Relaxed surfaces of S9Er8H8Li2 (R-3m)

Miller indices refer to the conventional cell with roughly a = 3.7 Å, c = 97.1 Å. A slab's termination, or an adsorbate's site, needn't be the most stable one. Unless it was free, the lattice is the bulk crystal's, which may come from another functional.

A (0001) slab (8 Er, 8 H, 2 Li and 9 S atoms), relaxed in PBEsol:
27
Lattice="3.6794 0 0 -1.8397 3.1865 0 0 0 45.9841" pbc="T T F"
Li 0 0 7.731
S 0 2.124 8.475
H 0 0 10.319
Er 1.84 1.062 10.29
S 0 2.124 12.109
H 0 0 13.923
Er 1.84 1.062 13.924
S 0 2.124 15.74
H 0 0 17.556
Er 1.84 1.062 17.556
S 0 2.124 19.371
H 0 0 21.141
Er 1.84 1.062 21.192
S 0 2.124 22.992
Er 0 0 24.792
H 1.84 1.062 24.843
S 0 2.124 26.613
Er 0 0 28.428
H 1.84 1.062 28.428
S 0 2.124 30.244
Er 0 0 32.06
H 1.84 1.062 32.061
S 0 2.124 33.875
Er 0 0 35.694
H 1.84 1.062 35.665
S 0 2.124 37.509
Li 1.84 1.062 38.253

A (10-11) slab (32 Er, 32 H, 8 Li and 36 S atoms), relaxed in PBEsol:
108
Lattice="3.6794 0 0 -1.8397 32.3719 0 0 0 29.9114" pbc="T T F"
H 0 12.691 7.385
H 0 9.019 7.572
H 0 5.279 7.717
H 0 1.522 7.901
Er 1.84 12.881 8.604
Er 1.84 9.085 8.76
Er 1.84 5.293 8.907
Er 1.84 1.459 9.119
Li 0 17.215 9.327
S 0 14.645 9.443
S 0 10.948 9.626
S 0 7.235 9.752
S 0 3.522 9.921
S 1.84 32.23 10.207
S 1.84 17.994 10.462
S 1.84 28.693 10.456
H 1.84 12.773 10.649
Li 1.84 15.577 10.602
S 1.84 25.098 10.613
S 1.84 21.52 10.691
H 1.84 9.124 10.788
H 1.84 5.445 10.93
H 1.84 1.828 11.127
Er 0 30.425 11.388
Er 0 26.894 11.514
Er 0 23.352 11.636
Er 0 19.802 11.672
Er 0 12.88 11.773
Er 0 9.183 11.902
Er 0 5.476 12.04
Er 0 1.781 12.218
H 1.84 30.548 12.469
S 1.84 14.664 12.75
Li 1.84 17.263 12.667
H 1.84 26.977 12.651
S 1.84 11.038 12.833
H 1.84 19.724 12.796
H 1.84 23.355 12.78
S 1.84 7.371 12.944
S 1.84 3.711 13.117
S 1.84 0.071 13.362
S 0 28.82 13.622
S 0 25.198 13.778
H 0 12.857 13.882
Li 0 15.535 13.875
S 0 17.967 13.873
S 0 21.564 13.861
H 0 9.243 13.972
H 0 5.588 14.105
H 0 1.985 14.304
Er 1.84 30.69 14.539
Er 1.84 27.046 14.711
Er 1.84 23.412 14.837
Er 1.84 19.772 14.908
Er 1.84 12.914 15.003
Er 1.84 9.274 15.074
Er 1.84 5.64 15.2
Er 1.84 1.996 15.372
H 0 30.7 15.607
H 0 27.098 15.807
H 0 23.442 15.939
S 0 14.719 16.038
Li 0 17.151 16.037
H 0 19.828 16.03
S 0 7.488 16.133
S 0 11.122 16.05
S 0 3.865 16.29
S 0 0.243 16.55
S 1.84 28.975 16.795
S 1.84 25.315 16.968
H 1.84 9.331 17.132
H 1.84 12.961 17.115
S 1.84 21.647 17.078
Li 1.84 15.423 17.245
S 1.84 18.022 17.162
H 1.84 5.709 17.26
H 1.84 2.137 17.442
Er 0 30.904 17.694
Er 0 27.209 17.872
Er 0 23.502 18.009
Er 0 19.805 18.138
Er 0 12.883 18.239
Er 0 9.333 18.276
Er 0 5.792 18.397
Er 0 2.261 18.523
H 1.84 30.857 18.784
H 1.84 27.241 18.981
H 1.84 23.561 19.123
S 1.84 11.166 19.221
S 1.84 7.587 19.298
Li 1.84 17.108 19.31
H 1.84 19.913 19.262
S 1.84 14.691 19.45
S 1.84 3.993 19.455
S 1.84 0.456 19.704
S 0 29.163 19.99
S 0 25.451 20.16
S 0 21.737 20.286
S 0 18.041 20.468
Li 0 15.47 20.584
Er 1.84 31.226 20.792
Er 1.84 27.392 21.005
Er 1.84 23.6 21.152
Er 1.84 19.804 21.307
H 0 31.164 22.01
H 0 27.407 22.194
H 0 23.666 22.34
H 0 19.995 22.526

A (10-14) slab (32 Er, 32 H, 8 Li and 36 S atoms), relaxed in PBEsol:
108
Lattice="3.6794 0 0 0 32.6322 0 0 0 32.2672" pbc="T T F"
H 0 11.33 7.244
H 0 7.784 7.85
H 0 4.097 8.392
Er 1.84 11.675 8.433
H 0 0.384 8.975
Er 1.84 7.973 9.024
S 0 13.498 9.068
Er 1.84 4.236 9.574
S 0 9.913 9.693
Li 1.84 14.448 10.02
Er 1.84 0.451 10.195
S 0 6.255 10.211
H 1.84 11.858 10.492
S 0 2.589 10.771
H 1.84 8.252 11.036
S 0 31.611 11.448
H 1.84 4.611 11.568
Er 0 12.119 11.581
Er 0 8.446 12.131
S 0 28.119 12.075
H 1.84 1.037 12.15
S 1.84 14.094 12.309
Li 1.84 16.643 12.261
S 0 24.562 12.622
Er 0 4.767 12.666
Er 1.84 29.941 12.815
S 1.84 10.414 12.85
S 0 21.021 13.09
Er 0 1.11 13.239
S 0 17.518 13.219
Er 1.84 26.444 13.321
S 1.84 6.755 13.359
Li 0 15.048 13.448
H 0 12.385 13.677
Er 1.84 22.937 13.83
S 1.84 3.128 13.925
H 0 30.184 13.876
H 0 8.739 14.177
Er 1.84 19.417 14.252
H 0 26.648 14.443
S 1.84 32.165 14.559
H 0 5.105 14.705
Er 1.84 12.527 14.808
H 0 23.056 14.967
S 1.84 28.589 15.208
H 0 1.541 15.29
Er 1.84 8.887 15.264
H 0 19.469 15.373
Li 0 16.912 15.464
S 0 14.417 15.667
Er 1.84 5.277 15.786
S 1.84 24.999 15.758
Er 0 30.549 15.918
S 0 10.834 16.023
S 1.84 21.384 16.244
Er 1.84 1.668 16.349
S 0 7.218 16.509
Er 0 26.94 16.481
S 1.84 17.8 16.6
Li 1.84 15.305 16.803
H 1.84 12.748 16.895
Er 0 23.33 17.003
H 1.84 30.677 16.978
S 0 3.628 17.059
H 1.84 9.161 17.3
Er 0 19.691 17.459
H 1.84 27.112 17.562
S 0 0.052 17.708
H 1.84 5.569 17.824
Er 0 12.801 18.015
H 1.84 23.479 18.091
S 0 29.09 18.342
H 1.84 2.034 18.391
Er 0 9.28 18.438
H 1.84 19.832 18.59
Li 1.84 17.17 18.819
Er 0 5.773 18.946
S 0 25.463 18.908
S 1.84 14.7 19.048
Er 1.84 31.107 19.028
S 1.84 11.196 19.177
S 0 21.804 19.417
Er 0 2.276 19.452
S 1.84 7.655 19.645
Er 1.84 27.45 19.601
Li 0 15.575 20.006
S 0 18.124 19.958
Er 1.84 23.772 20.136
H 0 31.181 20.117
S 1.84 4.099 20.192
Er 1.84 20.099 20.686
H 0 27.607 20.699
S 1.84 0.607 20.82
H 0 23.966 21.231
S 1.84 29.629 21.496
H 0 20.359 21.775
S 1.84 25.963 22.056
Er 0 31.766 22.072
Li 0 17.769 22.247
S 1.84 22.305 22.574
Er 0 27.982 22.693
S 1.84 18.719 23.2
Er 0 24.245 23.243
H 1.84 31.833 23.292
Er 0 20.543 23.834
H 1.84 28.121 23.875
H 1.84 24.434 24.417
H 1.84 20.887 25.023

A (01-12) slab (32 Er, 32 H, 8 Li and 36 S atoms), relaxed in PBEsol with the first 46 atoms held:
108
Lattice="3.6794 0 0 0 32.4241 0 0 0 29.0468" pbc="T T F"
Li 0 15.041 11.935
H 1.84 30.23 11.868
Er 1.84 1.449 12.107
S 0 17.533 12.099
Er 1.84 5.076 12.345
S 0 21.149 12.336
Er 1.84 8.7 12.583
S 0 24.771 12.574
Er 1.84 12.325 12.821
S 0 28.393 12.812
S 0 32.007 13.049
S 0 3.196 13.286
Er 1.84 19.264 13.277
S 0 6.818 13.524
Er 1.84 22.889 13.515
S 0 10.441 13.762
Er 1.84 26.513 13.753
S 0 14.056 13.999
Er 1.84 30.14 13.991
H 1.84 1.359 14.23
Li 0 16.548 14.163
H 0 19.235 14.339
H 1.84 4.937 14.465
H 0 22.82 14.575
H 1.84 8.561 14.703
H 0 26.444 14.813
H 1.84 12.146 14.938
H 0 30.021 15.048
Li 1.84 14.832 15.115
Er 0 1.24 15.287
S 1.84 17.325 15.278
Er 0 4.867 15.525
S 1.84 20.94 15.516
Er 0 8.491 15.763
S 1.84 24.562 15.754
Er 0 12.116 16.001
S 1.84 28.185 15.991
S 1.84 31.798 16.229
S 1.84 2.987 16.466
Er 0 19.055 16.456
S 1.84 6.609 16.704
Er 0 22.681 16.694
S 1.84 10.232 16.942
Er 0 26.304 16.932
S 1.84 13.847 17.179
Er 0 29.932 17.171
S 0 14.6 7.539
Li 0 17.012 7.531
H 1.84 1.677 7.797
H 1.84 5.355 8.046
H 1.84 9.005 8.318
H 1.84 12.34 8.514
Li 1.84 15.441 8.647
S 1.84 17.891 8.732
Er 0 1.454 8.992
Er 0 5.252 9.22
S 1.84 21.385 9.223
Er 0 12.842 9.443
Er 0 8.998 9.499
S 1.84 24.984 9.468
S 1.84 28.607 9.68
S 1.84 32.177 9.891
S 1.84 3.39 10.049
Er 0 19.542 10.025
S 1.84 7.021 10.304
Er 0 23.116 10.3
Er 0 26.687 10.532
S 1.84 10.626 10.613
S 1.84 14.321 10.819
Li 1.84 16.91 10.828
Er 0 30.225 10.805
H 0 1.601 11.037
H 1.84 19.412 11.179
H 0 5.146 11.264
H 0 8.709 11.53
H 1.84 23.032 11.451
H 0 12.361 11.736
H 1.84 26.66 11.683
H 0 1.147 17.372
Li 1.84 16.424 17.367
H 0 4.736 17.607
H 1.84 18.962 17.583
H 1.84 22.598 17.791
H 0 8.393 17.865
H 1.84 26.227 18.028
H 0 12.143 18.204
H 1.84 29.791 18.246
Li 0 14.673 18.298
Er 1.84 1.11 18.447
Er 1.84 4.629 18.728
S 0 17.02 18.657
S 0 20.691 18.762
Er 1.84 8.155 18.979
S 0 24.347 18.996
Er 1.84 11.633 19.054
S 0 27.998 19.245
S 0 31.636 19.396
S 0 2.769 19.588
Er 1.84 18.758 19.633
S 0 6.4 19.842
Er 1.84 22.458 19.829
S 0 10.083 20.117
Er 1.84 26.133 20.068
Er 1.84 29.91 20.287
H 0 18.801 20.852
H 0 22.383 21.02
H 0 26.017 21.258
H 0 29.718 21.493

A (0 1 -1 11) slab (32 Er, 32 H, 8 Li and 36 S atoms), relaxed in PBEsol:
108
Lattice="3.6794 0 0 1.8397 34.3995 0 0 0 30.569" pbc="T T F"
H 1.84 31.375 7.545
Er 3.679 30.905 8.671
H 3.679 0.545 8.837
S 1.84 29.038 9.091
H 3.679 26.796 9.293
S 1.84 6.005 9.579
Er 1.84 0.157 9.954
H 3.679 3.868 10.12
S 1.84 13.43 10.131
S 1.84 32.488 10.198
Er 1.84 26.655 10.309
Li 1.84 8.075 10.435
Li 3.679 6.099 10.663
Er 3.679 11.603 10.726
S 3.679 24.458 10.688
H 3.679 30.472 10.675
Er 1.84 3.816 11.073
S 1.84 16.831 11.416
S 3.679 1.519 11.473
H 1.84 11.082 11.515
Er 1.84 22.708 11.473
S 3.679 9.091 11.614
Er 1.84 30.058 11.594
Er 3.679 14.831 11.765
H 3.679 33.821 11.864
S 3.679 27.965 11.98
H 3.679 22.111 12.178
H 1.84 25.912 12.324
S 1.84 20.216 12.52
S 3.679 5.013 12.768
H 1.84 14.402 12.781
Er 1.84 33.508 12.858
Er 3.679 18.093 12.971
H 1.84 2.886 13.101
S 3.679 12.363 13.183
S 3.679 31.425 13.214
Li 3.679 7.393 13.318
Er 3.679 25.61 13.333
Er 1.84 10.225 13.452
H 1.84 29.33 13.589
S 1.84 23.55 13.865
Li 1.84 5.416 14.049
H 1.84 17.82 14.019
Er 3.679 2.576 14.115
Er 3.679 21.436 14.198
H 3.679 9.898 14.433
S 3.679 15.741 14.389
S 1.84 0.455 14.483
Er 3.679 29.005 14.574
S 1.84 7.808 14.756
Er 1.84 13.678 14.773
H 1.84 32.761 14.831
S 1.84 26.943 14.958
H 1.84 21.12 15.211
H 3.679 24.951 15.358
S 3.679 19.128 15.611
H 3.679 13.31 15.738
S 1.84 3.864 15.813
Er 3.679 32.393 15.796
Er 1.84 17.066 15.995
H 3.679 1.773 16.136
S 1.84 11.217 16.086
S 1.84 30.33 16.18
Er 1.84 24.635 16.371
Li 1.84 6.255 16.52
Er 3.679 9.096 16.454
H 3.679 28.251 16.55
S 3.679 22.521 16.704
H 3.679 16.741 16.98
Er 1.84 1.446 17.117
Er 1.84 20.461 17.236
Li 3.679 4.278 17.251
S 1.84 14.646 17.355
S 1.84 33.708 17.386
H 1.84 8.785 17.468
Er 1.84 27.978 17.598
Er 3.679 12.563 17.711
S 3.679 6.659 17.801
H 3.679 31.669 17.788
S 3.679 25.855 18.049
H 3.679 20.159 18.245
H 1.84 23.96 18.39
S 1.84 18.106 18.589
H 1.84 12.25 18.705
Er 1.84 31.24 18.804
S 3.679 2.58 18.955
Er 3.679 16.013 18.975
H 1.84 0.59 19.054
S 3.679 10.152 19.096
Er 3.679 23.363 19.096
S 3.679 29.24 19.153
Er 1.84 7.855 19.496
Er 3.679 0.069 19.843
Li 3.679 5.573 19.906
H 1.84 15.599 19.894
S 1.84 21.613 19.881
Li 1.84 3.596 20.134
Er 3.679 19.416 20.26
H 3.679 7.803 20.449
S 3.679 13.583 20.371
S 3.679 32.641 20.438
Er 1.84 11.515 20.615
S 1.84 5.666 20.99
H 1.84 19.275 21.276
S 3.679 17.033 21.478
H 3.679 11.127 21.732
Er 1.84 15.165 21.898
H 3.679 14.696 23.024
